Relaxed structures: amorphous SiO2/HfO2 with an oxide layer of 75% Po and 25% Sr

Each slab has the added oxide between SiO2 below and HfO2 above. Learned potentials melted, quenched and relaxed it. DFT then relaxed only its middle, for up to 12 steps.

A slab (Hf24O110Po6Si24Sr2), relaxed in r2SCAN:
166
Lattice="10.5 0 0 0 10.5 0 0 0 30" pbc="T T F"
O 3.506 0.895 5.423
O 6.03 0.002 5.55
O 0.724 1.404 5.573
O 8.492 1.073 5.651
O 3.828 8.836 5.862
Si 4.524 10.298 6.086
Si 2.151 1.126 6.306
Si 9.848 1.529 6.43
O 1.508 7.546 6.423
Si 7.138 0.727 6.496
O 4.62 3.964 6.535
O 7.426 4.479 6.479
O 1.972 4.996 6.632
O 9.909 5.659 6.713
O 9.697 3.078 6.837
Si 2.565 8.672 6.906
O 1.912 10.171 7.027
O 6.497 2.115 7.066
Si 6.124 3.7 7.138
Si 0.924 6.165 7.097
O 2.488 2.455 7.202
Si 3.104 3.962 7.202
Si 8.919 4.444 7.185
O 4.598 0.019 7.724
O 9.974 0.565 7.743
O 7.571 10.186 7.679
O 3.237 8.404 8.38
Si 8.942 10.105 8.561
O 6.092 4.233 8.681
O 3.309 4.565 8.667
O 0.801 6.593 8.666
O 8.658 4.427 8.803
O 9.435 8.549 8.796
Si 4.135 9.627 9.009
Si 0.057 7.702 9.616
Si 7.344 4.234 9.712
O 3.285 0.144 9.951
O 8.749 0.378 9.998
O 5.163 8.787 9.967
Si 3.699 4.81 10.204
O 1.038 8.852 10.173
O 4.635 6.126 10.348
O 7.481 2.781 10.421
O 7.315 5.553 10.65
O 9.733 6.905 10.748
O 4.348 3.477 10.907
O 2.285 5.019 10.992
Po 1.662 0.104 11.123
Si 8.28 1.524 11.058
Si 4.773 7.594 11.05
Si 8.596 6.068 11.523
O 3.276 7.895 11.591
O 9.649 2.086 11.798
O 9.249 4.683 11.972
O 7.348 0.821 12.158
O 2.945 1.576 12.347
O 5.787 7.623 12.287
Si 4.02 2.821 12.383
Si 2.043 4.864 12.584
O 1.608 9.364 12.747
Si 9.828 3.435 12.764
O 8.15 6.907 12.808
O 0.893 3.786 12.919
Si 2.404 7.882 12.961
O 5.423 2.393 13.082
O 1.728 6.382 13.112
O 3.357 4.105 13.23
O 5.09 10.341 13.245
Si 6.226 0.977 13.339
Si 6.743 7.333 13.584
O 9.106 3.172 14.165
O 3.345 8.173 14.218
O 6.222 6.115 14.494
O 7.187 8.556 14.534
Po 3.456 10.452 14.541
O 7.027 0.821 14.746
O 0.461 8.195 14.852
Po 9.233 1.059 14.955
Po 9.73 6.591 15.25
O 3.707 1.652 15.695
O 0.505 4.996 15.656
O 0.308 2.004 15.936
O 4.917 9.782 15.984
Sr 2.71 3.688 16.318
O 9.053 9.978 16.293
O 5.956 3.449 16.417
O 8.311 5.039 16.416
Hf 6.289 5.428 16.414
Hf 6.968 9.459 16.382
O 8.329 2.153 16.547
Po 3.666 7.558 16.525
Hf 9.795 3.688 16.622
O 4.135 5.58 16.555
O 2.402 9.966 16.594
Hf 0.581 8.936 16.803
O 6.521 7.54 16.944
O 9.702 7.34 17.085
O 1.808 7.314 17.209
Si 6.855 2.449 17.294
Hf 4.061 0.649 17.48
O 6.136 0.992 17.479
O 0.231 3.805 18.346
O 4.364 8.078 18.405
O 3.63 2.381 18.452
O 6.054 5.512 18.498
O 7.191 9.418 18.534
O 7.362 3.127 18.673
O 0.222 9.218 18.686
Hf 6.424 7.549 19.092
O 3.608 10.444 19.331
O 7.957 6.503 19.828
Sr 10.378 6.945 19.825
O 9.321 1.366 19.936
Hf 7.167 4.631 20.036
Po 3.71 5.272 19.996
Hf 0.144 2.946 20.122
O 2.4 6.822 20.143
Hf 7.162 0.119 20.221
O 1.489 1.393 20.248
Hf 3.634 8.523 20.232
Hf 0.139 10.342 20.274
O 5.607 1.315 20.441
Hf 3.644 1.724 20.357
O 5.008 6.792 20.526
O 2.096 3.806 20.725
O 9.016 4.006 20.742
O 5.693 9.123 20.66
O 5.327 3.972 20.759
O 1.82 9.192 20.837
O 8.882 9.349 20.792
O 0.181 0.04 22.376
O 3.676 0.038 22.38
O 7.18 0.039 22.382
O 0.182 5.289 22.372
O 3.668 5.289 22.373
O 7.172 5.288 22.369
O 0.182 2.762 22.575
O 3.679 2.762 22.573
O 7.184 2.763 22.57
O 0.176 8.014 22.568
O 3.675 8.013 22.574
O 7.177 8.013 22.565
Hf 1.93 3.88 22.861
Hf 5.429 3.879 22.854
Hf 8.933 3.877 22.857
Hf 1.925 9.13 22.861
Hf 5.427 9.13 22.864
Hf 8.928 9.13 22.86
Hf 0.182 1.291 23.964
Hf 3.681 1.293 23.964
Hf 7.182 1.296 23.964
Hf 0.175 6.544 23.958
Hf 3.673 6.541 23.958
Hf 7.175 6.543 23.953
O 1.928 -0.001 24.336
O 5.43 0 24.337
O 8.935 0 24.334
O 5.423 5.249 24.323
O 1.926 5.25 24.335
O 8.926 5.252 24.324
O 1.932 2.442 24.391
O 5.433 2.442 24.384
O 8.931 2.443 24.391
O 1.922 7.693 24.388
O 5.427 7.69 24.386
O 8.923 7.692 24.385

A slab (Hf24O110Po6Si24Sr2), relaxed in r2SCAN:
166
Lattice="10.5 0 0 0 10.5 0 0 0 29" pbc="T T F"
O 4.682 3.587 5.111
O 3.889 1.062 5.195
O 7.399 4.626 5.223
O 5.248 6.187 5.188
O 4.439 8.883 5.285
O 2.062 2.992 5.547
O 0.279 1.008 5.627
Si 5.783 4.693 5.606
Si 3.622 2.554 5.834
O 9.86 3.636 5.799
O 8.658 9.953 5.883
O 9.553 6.292 5.957
Si 5.192 7.603 5.983
Si 4.602 10.347 5.992
Si 0.587 2.57 6.119
Si 8.778 4.847 6.123
O 6.201 0.14 6.16
O 6.732 8.081 6.26
O 0.325 8.695 6.394
Si 10.162 10.208 6.425
Si 7.301 9.563 6.662
Si 10.303 7.266 7.048
O 5.727 4.439 7.198
O 4.367 7.405 7.353
O 3.867 2.398 7.453
O 4.069 10.345 7.537
O 0.714 2.523 7.735
O 8.222 4.952 7.67
O 1.017 6.368 7.664
O 10.142 0.188 7.979
O 9.318 7.638 8.292
O 7.586 9.566 8.265
Si 6.739 4.906 8.356
Si 4.22 1.172 8.479
Si 10.347 1.604 8.746
O 8.876 2.338 8.699
Si 4.479 6.776 8.826
O 3.29 5.661 8.906
O 6.002 6.207 8.942
Si 1.742 6.134 9.084
Si 8.482 8.646 9.288
O 5.496 1.554 9.403
O 3.051 0.882 9.615
O 6.916 3.902 9.596
O 0.994 4.978 9.93
O 1.808 7.564 9.867
Si 8.203 3.01 9.995
O 4.373 7.76 10.071
O 9.181 9.741 10.243
O 0.143 1.519 10.312
O 7.821 7.629 10.396
O 9.229 3.907 10.829
O 1.16 9.876 10.815
Si 3.01 7.892 10.935
Si 2.527 0.23 11.004
Si 6.05 1.483 10.952
O 7.628 1.838 10.955
Si 10.238 0.098 11.097
Si 10.467 4.861 11.168
O 5.84 10.462 11.416
O 9.869 6.322 11.489
O 3.33 9.392 11.546
Si 8.437 7.083 11.8
O 5.385 2.515 12.083
O 2.79 6.825 12.112
O 2.554 1.298 12.204
O 0.696 4.222 12.482
O 10.028 0.288 12.642
O 7.476 6.113 12.683
O 8.875 8.298 12.767
Po 2.363 3.214 13.134
O 5.233 7.95 13.263
Po 5.175 9.946 13.283
Si 5.763 3.412 13.435
O 4.991 4.861 13.48
O 7.351 3.468 13.71
Hf 3.82 6.645 13.811
Po 0.146 8.428 13.752
O 7.019 10.157 13.97
Sr 9.025 1.561 14.34
O 1.205 2.459 14.521
Po 8.036 5.503 14.624
O 10.268 6.598 14.587
O 2.636 8.112 14.655
O 5.019 2.716 14.761
O 2.771 4.829 14.812
O 9.687 9.473 15.106
O 4.03 0.148 15.562
O 7.632 7.239 15.713
O 4.391 6.653 15.801
Hf 7.751 9.336 15.787
O 6.453 5.057 15.905
Hf 4.515 4.468 16.007
Po 0.595 4.826 15.961
O 7.35 0.846 16.237
Hf 3.602 8.782 16.3
O 5.784 8.861 16.258
Hf 5.427 1.251 16.539
O 10.261 1.333 16.558
Po 1.688 1.355 16.669
O 9.24 4.428 16.825
Hf 5.998 6.947 17.122
O 4.53 2.913 17.335
O 1.665 3.588 17.306
O 0.99 6.29 17.307
O 1.973 9.63 17.266
O 8.575 9.25 17.629
O 4.972 5.323 17.877
O 4.229 7.998 18.069
O 5.175 0.347 18.198
O 7.072 2.989 18.404
Sr 8.601 1.055 18.464
O 8.968 6.432 18.603
Si 0.115 6.447 18.674
O 1.75 1.349 18.781
Hf 8.544 4.258 18.868
O 6.661 7.692 18.895
O 9.959 2.912 19.228
Hf 5.28 3.871 19.187
O 0.363 7.912 19.241
Hf 5.225 9.24 19.341
Hf 1.516 9.656 19.273
Hf 1.467 3.299 19.39
Hf 8.517 8.435 19.377
O 0.336 5.173 19.663
O 3.312 4.207 19.752
O 6.853 4.98 19.875
O 3.377 9.941 19.927
O 7.095 9.989 19.881
O 10.214 10.234 19.853
O 1.636 3.629 21.48
O 5.135 3.629 21.48
O 8.63 3.631 21.483
O 1.646 8.88 21.477
O 5.147 8.879 21.481
O 8.641 8.881 21.477
O 1.638 0.909 21.67
O 5.14 0.907 21.677
O 8.639 0.911 21.674
O 1.64 6.158 21.674
O 5.142 6.158 21.677
O 8.641 6.159 21.675
Hf 3.39 5.045 21.961
Hf 6.889 5.044 21.965
Hf 10.389 5.045 21.963
Hf 3.389 10.295 21.96
Hf 6.89 10.294 21.963
Hf 10.389 10.296 21.956
Hf 1.636 2.38 23.064
Hf 5.136 2.382 23.066
Hf 8.636 2.381 23.067
Hf 1.643 7.633 23.062
Hf 5.144 7.632 23.067
Hf 8.643 7.632 23.064
O 3.385 3.68 23.438
O 6.879 3.677 23.441
O 10.381 3.676 23.437
O 3.394 8.931 23.438
O 6.895 8.928 23.44
O 10.392 8.928 23.429
O 3.384 1.237 23.486
O 6.888 1.234 23.491
O 10.388 1.234 23.487
O 3.391 6.488 23.486
O 6.893 6.484 23.492
O 10.393 6.486 23.491

A slab (Hf24O110Po6Si24Sr2), relaxed in r2SCAN:
166
Lattice="10.5 0 0 0 10.5 0 0 0 30" pbc="T T F"
O 6.337 0.711 5.55
O 6.951 3.549 5.48
O 8.089 6.135 5.805
O 4.456 2.57 5.85
O 9.718 8.455 5.862
Si 6.037 2.273 5.991
O 7.079 8.586 6.032
O 1.895 8.942 6.014
O 0.237 0.528 6.157
Si 8.378 7.651 6.397
O 2.039 2.406 6.487
Si 7.242 4.876 6.452
O 3.613 6.975 6.541
Si 0.393 9.435 6.456
O 4.548 9.423 6.521
Si 6.135 9.835 6.471
O 5.799 5.492 6.846
Si 3.227 8.515 6.869
O 9.952 2.892 6.978
Si 0.662 1.818 7.063
Si 3.451 2.865 7.106
O 3.433 4.455 7.388
Si 4.321 5.8 7.412
O 6.229 2.314 7.589
O 8.01 4.345 7.797
O 8.595 7.397 7.985
O 6.647 10.227 7.968
O 0.296 9.447 8.069
Si 8.977 3.139 8.26
O 2.76 8.645 8.443
O 3.767 2.085 8.523
Si 6.831 1.205 8.589
O 0.946 1.65 8.674
O 8.358 1.677 8.691
O 4.397 6.359 8.908
Si 1.286 8.733 9.13
O 0.512 7.299 9.307
O 9.967 3.664 9.425
Si 9.348 7.316 9.489
O 5.283 4.026 9.606
Si 4.73 2.512 9.763
O 5.937 1.425 9.904
Si 0.341 2.416 10.009
Si 4.692 5.434 10.196
O 8.853 8.669 10.216
O 1.524 9.497 10.5
O 9.043 6.121 10.616
O 9.778 1.619 10.885
O 1.472 2.839 11.081
O 3.449 4.967 11.196
O 5.723 6.174 11.159
O 4.138 2.407 11.26
O 7.746 0.106 11.451
Si 8.559 9.075 11.797
Po 5.569 9.901 11.839
O 3.981 8.525 11.987
Si 1.167 9.759 12.045
O 10.054 10.047 12.111
Si 3.874 3.713 12.209
O 6.955 8.484 12.202
Si 8.97 6.21 12.28
O 1.988 0.61 12.455
Si 1.587 2.184 12.589
O 9.176 7.764 12.637
Po 8.893 1.369 12.709
Si 5.974 5.748 12.728
O 7.562 5.57 12.836
O 5.232 4.252 12.916
O 1.462 8.543 13.034
O 2.758 3.147 13.239
O 10.014 5.384 13.236
Po 3.203 7.385 13.411
O 0.264 2.189 13.52
O 5.635 0.046 13.703
O 5.266 6.749 13.763
O 8.53 10.104 13.846
Si 10.126 5.299 14.89
O 3.382 8.749 14.882
Po 7.061 9.302 14.972
O 1.213 5.012 15.223
O 9.232 4.088 15.576
O 9.759 6.679 15.648
O 2.138 0.84 15.831
O 7.066 0.487 16.031
Po 0.835 9.691 15.954
O 10.017 0.782 16.118
O 8.749 9.023 16.242
Po 0.9 2.395 16.477
O 3.543 6.725 16.471
Si 3.739 8.33 16.452
Sr 4.805 1.164 16.654
O 5.134 9.021 16.822
Hf 2.093 5.455 16.97
O 2.873 3.463 17.064
O 2.517 9.076 17.293
Hf 9.379 7.515 17.486
Hf 8.726 3.993 17.581
Hf 8.411 0.229 17.699
O 0.325 4.454 17.851
O 8.17 6.042 17.915
O 0.954 6.936 17.878
O 0.096 9.45 17.886
O 6.845 3.885 18.074
O 9.34 2.107 18.197
O 6.745 1.066 18.389
O 1.351 1.661 18.384
O 7.949 8.845 18.558
O 4.164 1.542 18.987
O 2.469 5.121 18.993
Hf 2.806 3.025 19.116
Hf 1.556 8.476 19.298
Sr 5.546 8.642 19.297
O 5.247 6.064 19.352
O 3.372 7.898 19.548
Hf 7.035 5.212 19.617
O 9.037 4.525 19.718
O 9.937 7.474 19.677
Hf 0.332 5.317 19.78
O 9.085 0.154 19.927
Hf 0.048 1.455 19.99
Hf 5.859 1.741 20.018
Hf 3.678 5.804 20.428
Hf 8.62 8.718 20.45
O 1.257 10.379 20.44
O 1.103 3.382 20.46
O 3.952 3.789 20.492
O 6.676 3.483 20.648
O 7.255 7.154 20.61
O 1.574 6.784 20.666
O 6.491 10.452 20.688
O 5.213 1.764 22.226
O 10.464 1.763 22.219
O 5.214 5.263 22.226
O 10.464 5.264 22.22
O 5.215 8.762 22.225
O 10.465 8.763 22.221
O 2.492 1.758 22.421
O 7.74 1.759 22.421
O 2.492 5.259 22.419
O 7.741 5.259 22.42
O 2.493 8.759 22.417
O 7.742 8.758 22.421
Hf 1.38 0.008 22.705
Hf 6.629 0.007 22.71
Hf 1.379 3.508 22.704
Hf 6.628 3.509 22.71
Hf 1.379 7.008 22.703
Hf 6.628 7.008 22.71
Hf 3.965 1.757 23.81
Hf 9.217 1.758 23.805
Hf 3.964 5.258 23.81
Hf 9.216 5.258 23.806
Hf 3.964 8.757 23.808
Hf 9.217 8.757 23.807
O 0.011 0.012 24.177
O 2.82 0.008 24.232
O 5.26 0.01 24.182
O 8.072 0.008 24.233
O 0.011 3.51 24.176
O 2.819 3.509 24.232
O 5.26 3.51 24.184
O 8.072 3.509 24.232
O 0.012 7.011 24.178
O 2.819 7.008 24.231
O 5.26 7.011 24.183
O 8.071 7.008 24.234

A slab (Hf24O110Po6Si24Sr2), relaxed in r2SCAN:
166
Lattice="10.5 0 0 0 10.5 0 0 0 30" pbc="T T F"
O 7.549 8.555 5.42
O 9.002 6.321 5.601
O 10.416 8.448 5.557
O 5.518 10.246 5.764
O 6.22 2.295 5.952
Si 8.935 7.883 5.961
O 3.552 1.296 6.061
O 8.865 1.651 6.145
O 2.024 6.709 6.214
O 2.268 9.375 6.173
O 0.997 1.225 6.29
Si 5.123 1.172 6.442
O 8.237 4.099 6.411
O 0.493 4.634 6.36
Si 1.264 8.144 6.46
Si 6.49 9.203 6.499
Si 9.44 5.14 6.63
Si 2.34 0.419 6.696
Si 7.66 2.62 6.664
Si 10.136 1.412 7.115
Si 1.809 5.321 7.08
O 3.163 4.462 7.382
O 5.609 8.139 7.354
O 7.305 10.165 7.547
O 8.773 8.165 7.57
O 9.89 0.076 7.993
O 0.75 8.021 8.01
O 5.156 1.197 8.08
O 10.246 2.674 8.143
O 9.471 5.821 8.107
O 2.434 0.303 8.306
O 7.465 2.416 8.268
Si 8.641 9.618 8.272
O 1.423 5.681 8.633
O 5.323 3.706 8.78
Si 4.047 4.688 8.774
O 4.529 6.225 8.786
Si 0.167 6.698 8.806
Si 5.025 7.752 8.83
Si 6.013 2.256 8.977
O 3.753 8.69 9.247
Si 2.934 10.002 9.583
Si 10.46 2.577 9.792
O 6.169 7.888 9.949
O 8.551 9.45 9.851
O 1.473 2.993 10.152
O 3.38 4.6 10.24
O 10.075 7.285 10.218
O 3.88 0.445 10.438
O 9.348 3.567 10.422
O 1.641 9.633 10.449
O 10.341 1.122 10.515
O 6.043 1.747 10.536
Si 9.265 8.517 10.96
Si 2.07 4.173 11.091
Si 0.711 0.064 11.387
Si 5.152 0.649 11.378
O 7.179 4.707 11.401
O 0.919 5.22 11.454
Si 6.441 8.265 11.505
O 6.043 9.829 11.689
O 8.016 7.908 11.791
Po 9.29 4.915 11.902
O 10.159 9.442 11.942
O 1.656 0.801 12.476
O 2.746 3.67 12.473
O 5.595 7.309 12.506
Po 5.658 5.208 12.61
O 4.435 1.105 12.767
O 9.598 3.596 13.389
Si 2.953 0.88 13.476
Si 2.904 3.726 14.089
O 6.989 5.302 14.076
O 2.898 10.01 14.33
O 2.833 2.141 14.49
O 4.267 4.497 14.477
O 7.871 9.083 14.685
O 1.757 4.521 14.92
Po 10.244 3.801 15.484
Po 6.875 7.643 15.502
Po 6.867 3.61 15.74
O 4.293 8.034 15.793
O 10.376 1.793 16.315
O 8.661 6.695 16.264
Po 3.303 9.661 16.312
Sr 3.502 5.905 16.543
Sr 8.646 10.421 16.617
O 1.162 1.555 16.912
O 6.034 5.064 16.923
O 1.699 8.611 16.858
O 7.046 1.943 17.113
O 0.24 5.239 17.104
O 6.681 8.829 17.106
Si 9.31 5.993 17.556
O 8.449 4.785 18.281
O 10.03 7.039 18.646
O 2.553 3.49 18.666
O 10.324 10.335 18.719
O 2.377 10.369 18.749
O 2.215 6.728 18.761
O 4.966 6.852 18.751
O 5.049 10.405 18.769
O 7.493 7.022 18.911
Hf 1.204 8.645 18.947
O 7.626 10.365 18.881
Hf 6.35 1.526 18.969
Hf 1.177 1.6 19.043
O -0.001 3.29 18.969
O 5.448 3.389 18.957
Hf 6.383 5.299 19.016
Hf 6.4 8.699 19.14
Hf 1.247 4.961 19.17
O 7.921 1.94 20.183
Hf 3.879 3.382 20.312
Hf 9.043 3.579 20.335
Hf 3.694 6.845 20.341
Hf 3.737 10.393 20.336
Hf 9.075 10.415 20.327
Hf 8.889 6.982 20.419
O 2.656 1.683 20.477
O 2.59 8.604 20.457
O 7.782 5.137 20.649
O 2.634 5.064 20.661
O 10.411 5.248 20.737
O 10.396 8.62 20.703
O 7.845 8.712 20.691
O 10.433 1.514 20.78
O 5.16 1.58 20.782
O 5.137 5.203 20.756
O 5.097 8.636 20.77
O 9.268 3.404 22.44
O 4.017 6.897 22.45
O 9.268 6.896 22.44
O 4.021 10.397 22.448
O 9.271 10.396 22.44
O 4.016 3.4 22.45
O 1.296 3.392 22.642
O 6.543 3.396 22.645
O 1.296 6.892 22.644
O 6.545 6.895 22.646
O 1.298 10.393 22.639
O 6.545 10.395 22.641
Hf 0.186 1.641 22.924
Hf 5.433 1.644 22.934
Hf 0.182 5.142 22.927
Hf 5.431 5.146 22.935
Hf 0.185 8.641 22.925
Hf 5.434 8.646 22.933
Hf 2.766 3.391 24.034
Hf 8.02 3.395 24.028
Hf 2.768 6.891 24.034
Hf 8.021 6.893 24.029
Hf 2.768 10.391 24.031
Hf 8.022 10.393 24.026
O 4.064 1.645 24.405
O 9.316 1.647 24.394
O 4.061 5.146 24.408
O 9.314 5.147 24.401
O 4.063 8.644 24.405
O 9.316 8.644 24.396
O 1.621 1.64 24.455
O 6.876 1.644 24.455
O 1.62 5.14 24.457
O 6.874 5.145 24.458
O 1.621 8.643 24.456
O 6.875 8.646 24.456

A slab (Hf24O110Po6Si24Sr2), relaxed in r2SCAN:
166
Lattice="10.5 0 0 0 10.5 0 0 0 29" pbc="T T F"
O 6.747 2.186 5.248
O 5.884 4.93 5.162
O 7.482 9.965 5.314
O 4.007 6.961 5.446
O 6.456 7.503 5.46
O 4.28 2.982 5.611
O 2.395 1.121 5.73
O 2.08 8.963 5.654
Si 5.82 3.424 5.818
O 1.711 3.65 5.814
O 1.597 6.34 5.784
Si 5.43 6.338 5.889
Si 7.099 0.85 6.114
Si 2.645 7.499 6.136
Si 7.484 8.54 6.126
O 9.919 5.189 6.233
O 8.898 7.745 6.173
Si 2.865 2.581 6.251
Si 1.023 4.974 6.425
Si 1.762 10.338 6.485
O 0.201 0.15 6.814
O 5.765 0.5 7.014
O 8.332 1.097 7.134
Si 9.241 6.435 7.063
O 6.34 3.605 7.359
O 5.428 6.012 7.505
O 2.886 7.628 7.74
O 7.07 8.876 7.674
O 7.943 5.783 7.754
Si 9.657 0.679 7.944
O 3.097 2.569 7.85
O 2.472 10.2 7.928
O 1.308 4.886 8.027
Si 6.574 5.019 8.141
O 10.321 6.966 8.184
Si 6.027 9.979 8.264
O 10.076 2.051 8.739
Si 3.154 8.936 8.662
O 4.735 9.194 8.792
O 9.443 9.994 9.02
Si 0.446 5.742 9.077
Si 3.222 3.035 9.401
O 6.472 0.377 9.512
O 9.999 4.537 9.639
O 6.603 4.792 9.722
O 3.804 4.515 9.837
Si 0.116 3.024 9.897
O 4.245 1.94 10.02
O 1.728 2.929 10.043
O 2.509 8.738 10.117
O 1.315 6.29 10.283
Si 5.612 1.261 10.569
Si 9.252 9.541 10.579
O 8.444 8.193 10.838
O 6.665 2.427 10.956
Si 6.703 4.015 11.137
Si 4.235 5.346 11.217
O 4.882 6.812 11.152
O 8.509 0.332 11.315
O 0.259 9.551 11.274
O 10.075 2.783 11.427
Si 1.745 8.971 11.521
O 5.137 0.252 11.729
O 8.066 4.474 11.886
Si 1.45 6.074 11.878
O 5.354 4.393 11.989
O 2.859 5.3 12.156
Po 6.54 8.038 12.2
Si 9.562 4.018 12.37
O 0.15 5.251 12.419
O 1.543 7.597 12.414
O 2.646 9.971 12.404
Si 4.155 10.272 12.954
Po 8.705 0.497 13.301
O 4.928 8.927 13.495
O 8.026 9.116 13.506
O 6.856 6.686 13.582
O 7.026 1.475 13.654
O 9.36 3.418 13.851
O 4.061 0.862 14.121
Po 3.511 3.559 14.841
Po 7.124 3.596 14.801
Sr 8.925 7.133 15.034
O 0.145 5.371 15.545
O 5.276 2.976 15.642
Sr 5.193 7.149 15.624
O 3.355 5.285 15.833
Po 5.28 0.098 15.913
O 8.073 2.36 16.037
O 2.322 2.458 15.972
Po 10.486 3.529 16.046
O 7.537 5.338 15.987
O 3.831 9.171 16.144
O 6.821 9.067 16.162
O 9.022 7.407 17.601
O 4.01 0.632 17.671
O 9.21 3.876 17.742
O 9.041 0.301 17.803
O 1.234 3.862 17.804
O 3.879 7.226 17.805
O 1.395 7.412 17.797
O 1.446 0.315 17.889
O 6.522 0.503 17.858
O 6.516 7.19 17.9
O 3.776 3.808 17.977
O 6.67 3.814 18.04
Hf 2.694 9.054 17.975
Hf 7.804 9.094 18.033
Hf 2.725 5.592 18.094
Hf 7.807 5.598 18.108
Hf 2.65 2.115 18.185
Hf 7.893 2.078 18.163
Hf 10.488 0.279 19.332
Hf 0 7.392 19.288
Hf 5.232 0.415 19.438
Hf 5.22 3.831 19.44
Hf 5.211 7.322 19.409
O 4.093 9.157 19.417
Hf 10.486 3.899 19.46
O 9.345 5.643 19.516
O 9.358 9.049 19.546
O 9.385 2.12 19.559
O 4.067 2.062 19.725
O 4.083 5.596 19.65
O 1.388 2.169 19.808
O 1.405 5.563 19.764
O 1.389 9.073 19.796
O 6.627 9.113 19.753
O 6.646 2.05 19.871
O 6.619 5.598 19.861
O 0.246 0.356 21.501
O 5.498 0.353 21.503
O 0.243 3.843 21.511
O 5.494 3.843 21.505
O 0.245 7.342 21.501
O 5.496 7.343 21.499
O 2.771 0.346 21.692
O 8.021 0.349 21.699
O 2.768 3.842 21.705
O 8.019 3.846 21.708
O 2.767 7.34 21.689
O 8.018 7.347 21.696
Hf 1.651 2.093 21.991
Hf 6.903 2.097 21.993
Hf 1.651 5.59 21.99
Hf 6.903 5.595 21.988
Hf 1.655 9.094 21.978
Hf 6.906 9.098 21.986
Hf 4.237 0.343 23.082
Hf 9.491 0.347 23.086
Hf 4.239 3.841 23.088
Hf 9.487 3.845 23.094
Hf 4.236 7.34 23.078
Hf 9.487 7.346 23.083
O 0.279 9.098 23.445
O 5.527 9.094 23.45
O 0.279 2.093 23.465
O 3.088 2.089 23.517
O 5.527 2.095 23.462
O 8.339 2.096 23.522
O 0.278 5.598 23.462
O 3.089 5.596 23.514
O 5.527 5.594 23.454
O 8.337 5.601 23.516
O 3.088 9.091 23.503
O 8.34 9.097 23.514
